Relaxed structures from a DFT study of an adlayer of acac on Co/Si-terminated CoSi(100)

They can include metastable forms and reference structures, such as a clean host or a free molecule. Learned potentials proposed many of the starting structures, and made any amorphous part.

A slab (C5Co64H7O2Si64), relaxed in rev-vdW-DF2 with the first 64 atoms held:
142
Lattice="12.4992 0 0 0 12.4992 0 0 0 27.5" pbc="T T F"
Co 0 2.219 6
Co 6.25 2.219 6
Co 3.125 5.344 6
Co 9.374 5.344 6
Co 0 8.469 6
Co 6.25 8.469 6
Co 3.125 11.594 6
Co 9.374 11.594 6
Si 0.983 0 6.055
Si 7.232 0 6.055
Si 4.107 3.125 6.055
Si 10.357 3.125 6.055
Si 0.983 6.25 6.055
Si 7.232 6.25 6.055
Si 4.107 9.374 6.055
Si 10.357 9.374 6.055
Si 4.687 0.58 6.874
Si 10.937 0.58 6.874
Co 2.468 1.562 6.929
Co 8.718 1.562 6.929
Si 1.562 3.704 6.874
Si 7.812 3.704 6.874
Co 5.593 4.687 6.929
Co 11.842 4.687 6.929
Si 4.687 6.829 6.874
Si 10.937 6.829 6.874
Co 2.468 7.812 6.929
Co 8.718 7.812 6.929
Si 1.562 9.954 6.874
Si 7.812 9.954 6.874
Co 5.593 10.937 6.929
Co 11.842 10.937 6.929
Co 4.687 2.468 8.21
Co 10.937 2.468 8.21
Co 1.562 5.593 8.21
Co 7.812 5.593 8.21
Co 4.687 8.718 8.21
Co 10.937 8.718 8.21
Co 1.562 11.842 8.21
Co 7.812 11.842 8.21
Si 0.58 1.562 8.264
Si 6.829 1.562 8.264
Si 3.704 4.687 8.264
Si 9.954 4.687 8.264
Si 0.58 7.812 8.264
Si 6.829 7.812 8.264
Si 3.704 10.937 8.264
Si 9.954 10.937 8.264
Co 5.344 0 9.138
Co 11.594 0 9.138
Si 3.125 0.983 9.084
Si 9.374 0.983 9.084
Co 2.219 3.125 9.138
Co 8.469 3.125 9.138
Si 0 4.107 9.084
Si 6.25 4.107 9.084
Co 5.344 6.25 9.138
Co 11.594 6.25 9.138
Si 3.125 7.232 9.084
Si 9.374 7.232 9.084
Co 2.219 9.374 9.138
Co 8.469 9.374 9.138
Si 0 10.357 9.084
Si 6.25 10.357 9.084
Co 0.014 2.214 10.423
Co 6.263 2.221 10.426
Co 3.129 5.34 10.426
Co 9.388 5.339 10.417
Co 0.009 8.463 10.424
Co 6.262 8.468 10.424
Co 3.142 11.596 10.424
Co 9.399 11.609 10.429
Si 0.988 0 10.493
Si 7.243 0.008 10.493
Si 4.109 3.127 10.493
Si 10.352 3.115 10.508
Si 0.977 6.244 10.496
Si 7.231 6.245 10.484
Si 4.11 9.38 10.492
Si 10.357 9.37 10.491
Si 4.696 0.579 11.303
Si 10.964 0.562 11.299
Co 2.491 1.542 11.312
Si 1.563 3.695 11.307
Si 7.821 3.692 11.314
Co 5.594 4.668 11.311
Co 11.851 4.651 11.315
Si 4.687 6.834 11.288
Si 10.939 6.812 11.301
Co 2.479 7.787 11.304
Co 8.729 7.785 11.307
Si 1.575 9.943 11.296
Si 7.822 9.945 11.299
Co 5.609 10.921 11.307
Co 11.867 10.894 11.306
Co 8.741 1.546 11.391
Co 10.978 2.45 12.626
Co 4.737 2.511 12.62
Co 1.597 5.612 12.618
Co 7.829 5.59 12.579
Co 10.981 8.732 12.609
Co 4.737 8.762 12.611
Co 7.877 11.849 12.584
Co 1.631 11.86 12.604
Si 0.618 1.55 12.843
Si 6.847 1.568 12.778
Si 3.726 4.676 12.84
Si 6.864 7.794 12.84
Si 9.961 4.637 12.862
Si 0.605 7.786 12.852
Si 3.751 10.929 12.858
Si 9.991 10.931 12.857
Co 2.211 3.076 13.415
Co 5.319 6.234 13.366
Co 11.57 6.189 13.402
Si 3.216 7.203 13.449
Co 2.222 9.323 13.397
Co 8.47 9.318 13.403
Co 11.657 12.415 13.373
Co 5.354 12.461 13.412
Si 3.235 0.956 13.469
Co 8.407 3.067 13.52
Si 0.077 4.061 13.475
Si 9.457 7.167 13.451
Si 0.118 10.295 13.456
Si 6.359 10.333 13.458
Si 9.56 0.875 13.614
Si 6.297 4.092 13.565
O 9.05 0.934 15.247
C 8.052 1.923 15.242
H 6.469 0.438 15.318
O 6.33 4.327 15.367
C 8.478 3.269 15.606
C 7.572 4.322 15.843
C 6.785 1.36 15.851
H 5.953 2.07 15.88
H 7.941 6.404 15.914
H 9.494 3.389 15.992
C 7.953 5.538 16.605
H 7.038 1.046 16.878
H 8.943 5.454 17.068
H 7.191 5.744 17.373

A slab (C5Co64H7O2Si64), relaxed in rev-vdW-DF2 with the first 64 atoms held:
142
Lattice="12.4992 0 0 0 12.4992 0 0 0 27.5" pbc="T T F"
Co 0 2.219 6
Co 6.25 2.219 6
Co 3.125 5.344 6
Co 9.374 5.344 6
Co 0 8.469 6
Co 6.25 8.469 6
Co 3.125 11.594 6
Co 9.374 11.594 6
Si 0.983 0 6.055
Si 7.232 0 6.055
Si 4.107 3.125 6.055
Si 10.357 3.125 6.055
Si 0.983 6.25 6.055
Si 7.232 6.25 6.055
Si 4.107 9.374 6.055
Si 10.357 9.374 6.055
Si 4.687 0.58 6.874
Si 10.937 0.58 6.874
Co 2.468 1.562 6.929
Co 8.718 1.562 6.929
Si 1.562 3.704 6.874
Si 7.812 3.704 6.874
Co 5.593 4.687 6.929
Co 11.842 4.687 6.929
Si 4.687 6.829 6.874
Si 10.937 6.829 6.874
Co 2.468 7.812 6.929
Co 8.718 7.812 6.929
Si 1.562 9.954 6.874
Si 7.812 9.954 6.874
Co 5.593 10.937 6.929
Co 11.842 10.937 6.929
Co 4.687 2.468 8.21
Co 10.937 2.468 8.21
Co 1.562 5.593 8.21
Co 7.812 5.593 8.21
Co 4.687 8.718 8.21
Co 10.937 8.718 8.21
Co 1.562 11.842 8.21
Co 7.812 11.842 8.21
Si 0.58 1.562 8.264
Si 6.829 1.562 8.264
Si 3.704 4.687 8.264
Si 9.954 4.687 8.264
Si 0.58 7.812 8.264
Si 6.829 7.812 8.264
Si 3.704 10.937 8.264
Si 9.954 10.937 8.264
Co 5.344 0 9.138
Co 11.594 0 9.138
Si 3.125 0.983 9.084
Si 9.374 0.983 9.084
Co 2.219 3.125 9.138
Co 8.469 3.125 9.138
Si 0 4.107 9.084
Si 6.25 4.107 9.084
Co 5.344 6.25 9.138
Co 11.594 6.25 9.138
Si 3.125 7.232 9.084
Si 9.374 7.232 9.084
Co 2.219 9.374 9.138
Co 8.469 9.374 9.138
Si 0 10.357 9.084
Si 6.25 10.357 9.084
Co 0.005 2.214 10.414
Co 6.255 2.216 10.421
Co 3.138 5.334 10.427
Co 9.381 5.345 10.421
Co 0.025 8.489 10.433
Co 6.267 8.468 10.423
Co 3.119 11.588 10.44
Co 9.395 11.593 10.428
Si 4.097 3.113 10.503
Si 10.354 3.134 10.468
Si 0.986 6.25 10.482
Si 7.229 6.249 10.49
Si 4.111 9.369 10.492
Si 10.364 9.389 10.491
Si 0.978 12.471 10.546
Si 7.237 12.498 10.49
Si 4.703 0.564 11.288
Si 10.943 0.581 11.306
Co 8.725 1.545 11.301
Si 1.569 3.705 11.289
Si 7.811 3.696 11.299
Co 5.603 4.654 11.313
Co 11.854 4.674 11.294
Si 4.702 6.814 11.296
Si 10.94 6.818 11.294
Co 2.495 7.775 11.299
Co 8.729 7.788 11.304
Si 7.83 9.949 11.298
Si 1.591 9.957 11.315
Co 5.617 10.904 11.3
Co 2.482 1.495 11.393
Co 11.871 10.921 11.397
Co 4.722 2.47 12.618
Co 10.945 2.537 12.574
Co 1.604 5.641 12.607
Co 7.85 5.613 12.606
Co 4.759 8.731 12.605
Co 10.97 8.708 12.576
Co 7.876 11.874 12.61
Si 0.541 1.611 12.713
Si 6.862 1.556 12.847
Si 9.97 4.689 12.829
Si 0.611 7.78 12.838
Si 3.752 10.923 12.827
Si 9.994 10.952 12.845
Co 1.573 11.796 12.832
Si 3.729 4.662 12.863
Si 6.878 7.798 12.852
Co 2.166 3.115 13.364
Co 8.456 3.088 13.41
Co 5.35 6.194 13.398
Co 11.575 6.198 13.413
Co 2.267 9.274 13.379
Co 8.479 9.336 13.397
Co 5.381 12.436 13.375
Co 11.594 0.023 13.492
Si 9.475 0.98 13.454
Si 0.079 4.09 13.451
Si 6.336 4.06 13.469
Si 3.245 7.172 13.452
Si 9.458 7.198 13.463
Si 0.089 10.128 13.537
Si 6.366 10.316 13.459
Si 3.294 0.92 13.552
O 2.456 0.952 15.044
C 1.641 12.27 14.953
O 12.108 10.253 15.172
C 0.222 0.085 15.267
C 11.728 11.582 15.393
H 3.385 11.17 15.618
H 0.043 1.062 15.73
H 1.871 10.209 15.723
C 2.309 11.213 15.835
H 9.687 11.152 15.955
C 10.564 11.697 16.335
H 10.29 0.248 16.504
H 2.19 11.514 16.893
H 10.845 11.243 17.302

A slab (C5Co64H7O2Si64), relaxed in rev-vdW-DF2 with the first 64 atoms held:
142
Lattice="12.4992 0 0 0 12.4992 0 0 0 27.5" pbc="T T F"
Co 0 2.219 6
Co 6.25 2.219 6
Co 3.125 5.344 6
Co 9.374 5.344 6
Co 0 8.469 6
Co 6.25 8.469 6
Co 3.125 11.594 6
Co 9.374 11.594 6
Si 0.983 0 6.055
Si 7.232 0 6.055
Si 4.107 3.125 6.055
Si 10.357 3.125 6.055
Si 0.983 6.25 6.055
Si 7.232 6.25 6.055
Si 4.107 9.374 6.055
Si 10.357 9.374 6.055
Si 4.687 0.58 6.874
Si 10.937 0.58 6.874
Co 2.468 1.562 6.929
Co 8.718 1.562 6.929
Si 1.562 3.704 6.874
Si 7.812 3.704 6.874
Co 5.593 4.687 6.929
Co 11.842 4.687 6.929
Si 4.687 6.829 6.874
Si 10.937 6.829 6.874
Co 2.468 7.812 6.929
Co 8.718 7.812 6.929
Si 1.562 9.954 6.874
Si 7.812 9.954 6.874
Co 5.593 10.937 6.929
Co 11.842 10.937 6.929
Co 4.687 2.468 8.21
Co 10.937 2.468 8.21
Co 1.562 5.593 8.21
Co 7.812 5.593 8.21
Co 4.687 8.718 8.21
Co 10.937 8.718 8.21
Co 1.562 11.842 8.21
Co 7.812 11.842 8.21
Si 0.58 1.562 8.264
Si 6.829 1.562 8.264
Si 3.704 4.687 8.264
Si 9.954 4.687 8.264
Si 0.58 7.812 8.264
Si 6.829 7.812 8.264
Si 3.704 10.937 8.264
Si 9.954 10.937 8.264
Co 5.344 0 9.138
Co 11.594 0 9.138
Si 3.125 0.983 9.084
Si 9.374 0.983 9.084
Co 2.219 3.125 9.138
Co 8.469 3.125 9.138
Si 0 4.107 9.084
Si 6.25 4.107 9.084
Co 5.344 6.25 9.138
Co 11.594 6.25 9.138
Si 3.125 7.232 9.084
Si 9.374 7.232 9.084
Co 2.219 9.374 9.138
Co 8.469 9.374 9.138
Si 0 10.357 9.084
Si 6.25 10.357 9.084
Co 0.009 2.218 10.426
Co 6.258 2.214 10.425
Co 3.14 5.346 10.427
Co 9.382 5.339 10.425
Co 0.018 8.47 10.424
Co 6.267 8.47 10.432
Co 3.143 11.601 10.418
Co 9.39 11.589 10.42
Si 0.985 0.007 10.491
Si 4.106 3.115 10.497
Si 10.353 3.122 10.495
Si 7.231 6.241 10.494
Si 0.987 6.257 10.493
Si 4.116 9.375 10.495
Si 10.361 9.374 10.491
Si 7.229 12.495 10.492
Si 4.701 0.554 11.345
Si 10.94 0.572 11.301
Co 2.476 1.543 11.32
Co 8.724 1.533 11.307
Si 1.564 3.709 11.287
Si 7.81 3.689 11.304
Co 5.603 4.66 11.316
Co 11.853 4.663 11.305
Si 4.699 6.827 11.308
Si 10.95 6.819 11.296
Co 2.492 7.798 11.311
Co 8.742 7.769 11.309
Si 7.826 9.932 11.299
Si 1.57 9.954 11.299
Co 5.611 10.914 11.331
Co 11.862 10.915 11.307
Co 4.703 2.457 12.611
Co 10.976 2.487 12.614
Co 1.614 5.636 12.61
Co 7.854 5.604 12.617
Co 11.005 8.737 12.603
Co 4.758 8.751 12.624
Co 7.845 11.825 12.593
Co 1.626 11.88 12.594
Si 3.742 4.676 12.847
Si 6.865 7.806 12.849
Si 3.738 10.943 12.783
Si 9.985 10.926 12.84
Si 6.829 1.511 12.854
Si 0.61 1.555 12.855
Si 9.98 4.658 12.857
Si 0.626 7.807 12.858
Co 2.195 3.124 13.373
Co 8.441 3.061 13.403
Co 5.342 6.204 13.413
Co 11.597 6.199 13.396
Co 2.222 9.345 13.408
Co 8.527 9.29 13.372
Co 11.586 12.453 13.406
Si 9.451 0.934 13.455
Si 6.326 4.043 13.468
Si 0.091 4.08 13.453
Si 3.231 7.217 13.466
Si 9.494 7.169 13.456
Si 0.111 10.341 13.46
Co 5.374 12.339 13.529
Si 3.176 1.014 13.606
Si 6.397 10.249 13.614
O 3.257 0.608 15.269
C 4.228 12.086 15.272
O 6.591 10.317 15.419
H 2.722 10.528 15.361
C 5.582 12.497 15.61
H 4.34 9.999 15.943
C 3.642 10.839 15.896
C 6.62 11.575 15.855
H 5.726 1.021 15.966
H 8.73 11.778 15.998
C 7.837 11.936 16.628
H 3.325 11.114 16.917
H 7.812 0.472 16.988
H 7.931 11.248 17.483

A slab (C5Co64H7O2Si64), relaxed in rev-vdW-DF2 with the first 64 atoms held:
142
Lattice="12.4992 0 0 0 12.4992 0 0 0 27.5" pbc="T T F"
Co 0 2.219 6
Co 6.25 2.219 6
Co 3.125 5.344 6
Co 9.374 5.344 6
Co 0 8.469 6
Co 6.25 8.469 6
Co 3.125 11.594 6
Co 9.374 11.594 6
Si 0.983 0 6.055
Si 7.232 0 6.055
Si 4.107 3.125 6.055
Si 10.357 3.125 6.055
Si 0.983 6.25 6.055
Si 7.232 6.25 6.055
Si 4.107 9.374 6.055
Si 10.357 9.374 6.055
Si 4.687 0.58 6.874
Si 10.937 0.58 6.874
Co 2.468 1.562 6.929
Co 8.718 1.562 6.929
Si 1.562 3.704 6.874
Si 7.812 3.704 6.874
Co 5.593 4.687 6.929
Co 11.842 4.687 6.929
Si 4.687 6.829 6.874
Si 10.937 6.829 6.874
Co 2.468 7.812 6.929
Co 8.718 7.812 6.929
Si 1.562 9.954 6.874
Si 7.812 9.954 6.874
Co 5.593 10.937 6.929
Co 11.842 10.937 6.929
Co 4.687 2.468 8.21
Co 10.937 2.468 8.21
Co 1.562 5.593 8.21
Co 7.812 5.593 8.21
Co 4.687 8.718 8.21
Co 10.937 8.718 8.21
Co 1.562 11.842 8.21
Co 7.812 11.842 8.21
Si 0.58 1.562 8.264
Si 6.829 1.562 8.264
Si 3.704 4.687 8.264
Si 9.954 4.687 8.264
Si 0.58 7.812 8.264
Si 6.829 7.812 8.264
Si 3.704 10.937 8.264
Si 9.954 10.937 8.264
Co 5.344 0 9.138
Co 11.594 0 9.138
Si 3.125 0.983 9.084
Si 9.374 0.983 9.084
Co 2.219 3.125 9.138
Co 8.469 3.125 9.138
Si 0 4.107 9.084
Si 6.25 4.107 9.084
Co 5.344 6.25 9.138
Co 11.594 6.25 9.138
Si 3.125 7.232 9.084
Si 9.374 7.232 9.084
Co 2.219 9.374 9.138
Co 8.469 9.374 9.138
Si 0 10.357 9.084
Si 6.25 10.357 9.084
Co 0.017 2.234 10.431
Co 6.269 2.222 10.425
Co 3.131 5.341 10.423
Co 9.395 5.35 10.433
Co 0.014 8.461 10.422
Co 6.254 8.464 10.425
Co 3.134 11.588 10.423
Co 9.388 11.592 10.427
Si 7.237 0.007 10.489
Si 4.113 3.127 10.489
Si 10.365 3.138 10.501
Si 0.973 6.247 10.508
Si 7.234 6.25 10.49
Si 4.102 9.371 10.491
Si 10.358 9.366 10.49
Si 0.982 12.491 10.486
Si 4.702 0.571 11.292
Si 10.946 0.574 11.303
Co 2.495 1.519 11.299
Co 8.741 1.547 11.307
Si 1.584 3.694 11.29
Si 7.825 3.703 11.3
Co 5.611 4.666 11.31
Si 4.685 6.821 11.301
Si 10.959 6.808 11.338
Co 2.473 7.78 11.317
Co 8.721 7.79 11.313
Si 1.562 9.936 11.301
Si 7.811 9.965 11.28
Co 5.604 10.916 11.299
Co 11.855 10.909 11.31
Co 11.844 4.684 11.408
Co 4.755 2.488 12.599
Co 10.992 2.483 12.608
Co 1.572 5.58 12.623
Co 7.866 5.625 12.608
Co 4.717 8.744 12.612
Co 10.952 8.688 12.591
Co 1.608 11.853 12.606
Co 7.86 11.896 12.611
Si 0.619 1.53 12.818
Si 6.873 1.557 12.848
Si 3.729 4.683 12.849
Si 9.986 4.71 12.841
Si 6.836 7.812 12.823
Si 3.733 10.916 12.845
Si 9.992 10.918 12.846
Si 0.593 7.779 12.885
Co 2.284 3.032 13.348
Co 8.434 9.375 13.347
Si 3.245 0.916 13.447
Co 8.475 3.092 13.401
Co 5.333 6.204 13.408
Co 2.2 9.323 13.406
Si 6.338 10.334 13.444
Co 11.59 12.445 13.411
Co 5.347 12.451 13.396
Si 9.476 0.958 13.464
Si 6.356 4.08 13.463
Si 3.205 7.19 13.461
Si 9.364 7.231 13.544
Si 0.081 10.302 13.454
Si 0.158 3.921 13.564
Co 11.598 6.228 13.694
O 12.482 3.86 15.277
O 9.285 7.244 15.271
C 12.375 5.232 15.503
C 10.65 7.061 15.508
H 10.243 4.943 15.595
C 11.038 5.697 15.582
H 1.993 5.362 15.746
H 10.906 9.166 15.722
H 1.161 6.885 16.144
C 1.087 5.795 16.189
C 11.265 8.242 16.195
H 12.359 8.245 16.19
H 1.045 5.487 17.25
H 10.916 8.241 17.243

A slab (C5Co64H7O2Si64), relaxed in rev-vdW-DF2 with the first 64 atoms held:
142
Lattice="12.4992 0 0 0 12.4992 0 0 0 27.5" pbc="T T F"
Co 0 2.219 6
Co 6.25 2.219 6
Co 3.125 5.344 6
Co 9.374 5.344 6
Co 0 8.469 6
Co 6.25 8.469 6
Co 3.125 11.594 6
Co 9.374 11.594 6
Si 0.983 0 6.055
Si 7.232 0 6.055
Si 4.107 3.125 6.055
Si 10.357 3.125 6.055
Si 0.983 6.25 6.055
Si 7.232 6.25 6.055
Si 4.107 9.374 6.055
Si 10.357 9.374 6.055
Si 4.687 0.58 6.874
Si 10.937 0.58 6.874
Co 2.468 1.562 6.929
Co 8.718 1.562 6.929
Si 1.562 3.704 6.874
Si 7.812 3.704 6.874
Co 5.593 4.687 6.929
Co 11.842 4.687 6.929
Si 4.687 6.829 6.874
Si 10.937 6.829 6.874
Co 2.468 7.812 6.929
Co 8.718 7.812 6.929
Si 1.562 9.954 6.874
Si 7.812 9.954 6.874
Co 5.593 10.937 6.929
Co 11.842 10.937 6.929
Co 4.687 2.468 8.21
Co 10.937 2.468 8.21
Co 1.562 5.593 8.21
Co 7.812 5.593 8.21
Co 4.687 8.718 8.21
Co 10.937 8.718 8.21
Co 1.562 11.842 8.21
Co 7.812 11.842 8.21
Si 0.58 1.562 8.264
Si 6.829 1.562 8.264
Si 3.704 4.687 8.264
Si 9.954 4.687 8.264
Si 0.58 7.812 8.264
Si 6.829 7.812 8.264
Si 3.704 10.937 8.264
Si 9.954 10.937 8.264
Co 5.344 0 9.138
Co 11.594 0 9.138
Si 3.125 0.983 9.084
Si 9.374 0.983 9.084
Co 2.219 3.125 9.138
Co 8.469 3.125 9.138
Si 0 4.107 9.084
Si 6.25 4.107 9.084
Co 5.344 6.25 9.138
Co 11.594 6.25 9.138
Si 3.125 7.232 9.084
Si 9.374 7.232 9.084
Co 2.219 9.374 9.138
Co 8.469 9.374 9.138
Si 0 10.357 9.084
Si 6.25 10.357 9.084
Co 0.008 2.216 10.421
Co 6.26 2.227 10.429
Co 9.39 5.339 10.422
Co 3.152 5.355 10.421
Co 0.018 8.466 10.427
Co 6.239 8.46 10.436
Co 3.134 11.582 10.429
Co 9.381 11.593 10.421
Si 0.981 0.004 10.484
Si 4.114 3.138 10.498
Si 10.354 3.12 10.492
Si 7.234 6.245 10.482
Si 0.988 6.254 10.479
Si 4.103 9.352 10.531
Si 10.362 9.376 10.484
Si 7.223 12.49 10.507
Si 4.696 0.578 11.29
Si 10.936 0.572 11.301
Co 2.486 1.54 11.3
Co 8.725 1.531 11.315
Si 1.573 3.685 11.287
Si 7.815 3.69 11.31
Co 5.603 4.702 11.347
Co 11.859 4.657 11.304
Si 4.701 6.834 11.348
Si 10.956 6.814 11.297
Co 2.487 7.791 11.332
Co 8.751 7.773 11.289
Si 7.822 9.941 11.284
Si 1.56 9.955 11.3
Co 11.85 10.919 11.301
Co 5.615 10.871 11.371
Co 4.742 2.511 12.616
Co 10.978 2.486 12.61
Co 1.594 5.583 12.568
Co 7.874 5.608 12.593
Co 10.995 8.736 12.596
Co 7.854 11.839 12.625
Co 1.591 11.896 12.603
Si 0.609 1.56 12.849
Si 9.992 4.664 12.832
Si 0.6 7.802 12.843
Si 6.884 7.789 12.765
Co 4.679 8.676 12.801
Si 3.702 10.956 12.76
Si 6.862 1.549 12.868
Si 3.756 4.681 12.85
Si 9.991 10.928 12.862
Co 8.522 9.293 13.342
Co 2.223 3.078 13.395
Co 8.466 3.076 13.411
Co 11.597 6.186 13.405
Co 2.182 9.357 13.397
Co 5.327 12.469 13.356
Co 11.584 12.463 13.406
Si 9.46 0.939 13.472
Si 3.228 0.961 13.453
Si 0.097 4.055 13.457
Si 6.353 4.098 13.507
Si 3.045 7.105 13.52
Si 9.485 7.175 13.451
Si 0.084 10.344 13.454
Co 5.379 6.207 13.55
Si 6.419 10.292 13.568
C 4.896 8.877 14.911
O 5.953 9.82 15.134
O 3.077 6.753 15.198
C 5.344 7.487 15.263
H 2.674 9.092 15.294
C 4.42 6.433 15.444
H 3.722 10.529 15.638
H 6.339 7.412 15.715
C 3.677 9.434 15.662
H 4.085 4.405 16.096
C 4.589 5.321 16.437
H 5.651 5.104 16.616
H 3.689 9.104 16.718
H 4.122 5.626 17.39

A slab (C10Co64H14O4Si64), relaxed in rev-vdW-DF2 with the first 64 atoms held:
156
Lattice="12.4992 0 0 0 12.4992 0 0 0 27.5" pbc="T T F"
Co 0 2.219 6
Co 6.25 2.219 6
Co 3.125 5.344 6
Co 9.374 5.344 6
Co 0 8.469 6
Co 6.25 8.469 6
Co 3.125 11.594 6
Co 9.374 11.594 6
Si 0.983 0 6.055
Si 7.232 0 6.055
Si 4.107 3.125 6.055
Si 10.357 3.125 6.055
Si 0.983 6.25 6.055
Si 7.232 6.25 6.055
Si 4.107 9.374 6.055
Si 10.357 9.374 6.055
Si 4.687 0.58 6.874
Si 10.937 0.58 6.874
Co 2.468 1.562 6.929
Co 8.718 1.562 6.929
Si 1.562 3.704 6.874
Si 7.812 3.704 6.874
Co 5.593 4.687 6.929
Co 11.842 4.687 6.929
Si 4.687 6.829 6.874
Si 10.937 6.829 6.874
Co 2.468 7.812 6.929
Co 8.718 7.812 6.929
Si 1.562 9.954 6.874
Si 7.812 9.954 6.874
Co 5.593 10.937 6.929
Co 11.842 10.937 6.929
Co 4.687 2.468 8.21
Co 10.937 2.468 8.21
Co 1.562 5.593 8.21
Co 7.812 5.593 8.21
Co 4.687 8.718 8.21
Co 10.937 8.718 8.21
Co 1.562 11.842 8.21
Co 7.812 11.842 8.21
Si 0.58 1.562 8.264
Si 6.829 1.562 8.264
Si 3.704 4.687 8.264
Si 9.954 4.687 8.264
Si 0.58 7.812 8.264
Si 6.829 7.812 8.264
Si 3.704 10.937 8.264
Si 9.954 10.937 8.264
Co 5.344 0 9.138
Co 11.594 0 9.138
Si 3.125 0.983 9.084
Si 9.374 0.983 9.084
Co 2.219 3.125 9.138
Co 8.469 3.125 9.138
Si 0 4.107 9.084
Si 6.25 4.107 9.084
Co 5.344 6.25 9.138
Co 11.594 6.25 9.138
Si 3.125 7.232 9.084
Si 9.374 7.232 9.084
Co 2.219 9.374 9.138
Co 8.469 9.374 9.138
Si 0 10.357 9.084
Si 6.25 10.357 9.084
Co 0.016 2.219 10.423
Co 6.266 2.219 10.423
Co 3.13 5.338 10.415
Co 9.38 5.338 10.415
Co 0.009 8.465 10.422
Co 6.258 8.465 10.422
Co 3.155 11.615 10.426
Co 9.404 11.615 10.426
Si 0.998 0.009 10.494
Si 7.247 0.009 10.495
Si 4.103 3.119 10.506
Si 10.352 3.118 10.506
Si 0.974 6.24 10.49
Si 7.224 6.24 10.489
Si 4.108 9.376 10.492
Si 10.358 9.376 10.492
Si 4.715 0.567 11.301
Si 10.965 0.567 11.301
Si 1.564 3.691 11.317
Si 7.813 3.692 11.317
Co 5.585 4.657 11.312
Co 11.835 4.657 11.312
Si 4.681 6.825 11.285
Si 10.931 6.825 11.285
Co 2.473 7.784 11.298
Co 8.723 7.784 11.298
Si 1.578 9.941 11.292
Si 7.827 9.941 11.292
Co 5.615 10.903 11.303
Co 11.865 10.903 11.303
Co 2.495 1.551 11.398
Co 8.745 1.551 11.398
Co 4.726 2.468 12.625
Co 10.976 2.468 12.624
Co 1.567 5.583 12.588
Co 7.816 5.583 12.588
Co 4.734 8.751 12.61
Co 10.983 8.751 12.61
Co 1.649 11.839 12.575
Co 7.898 11.839 12.575
Si 0.602 1.575 12.783
Si 6.852 1.576 12.783
Si 3.703 4.639 12.857
Si 9.952 4.639 12.857
Si 0.609 7.781 12.857
Si 6.859 7.781 12.856
Si 3.759 10.938 12.878
Si 10.008 10.938 12.878
Co 5.298 6.22 13.36
Co 11.548 6.22 13.36
Si 3.198 7.172 13.428
Si 9.448 7.172 13.428
Co 2.229 9.314 13.393
Co 8.478 9.314 13.393
Si 0.129 10.305 13.441
Si 6.378 10.305 13.441
Co 5.426 12.426 13.38
Co 11.676 12.426 13.38
Co 2.152 3.068 13.532
Co 8.402 3.068 13.532
Si 3.328 0.884 13.616
Si 9.577 0.883 13.616
Si 0.017 4.073 13.57
Si 6.266 4.074 13.57
O 2.81 0.925 15.249
O 9.06 0.924 15.249
C 1.801 1.903 15.245
C 8.051 1.903 15.245
H 0.234 0.395 15.301
H 6.483 0.396 15.3
O 0.055 4.291 15.377
O 6.306 4.291 15.378
C 2.212 3.247 15.623
C 8.463 3.246 15.623
C 0.533 1.321 15.838
C 6.783 1.322 15.838
C 1.308 4.304 15.833
C 7.561 4.305 15.831
H 5.942 2.021 15.859
H 12.19 2.019 15.857
H 1.622 6.398 15.853
H 7.857 6.402 15.852
H 3.229 3.379 16.003
H 9.481 3.378 16.002
C 7.952 5.546 16.547
C 1.697 5.544 16.553
H 0.777 1.008 16.868
H 7.028 1.007 16.868
H 8.975 5.5 16.939
H 2.713 5.492 16.962
H 0.976 5.74 17.362
H 7.242 5.733 17.37
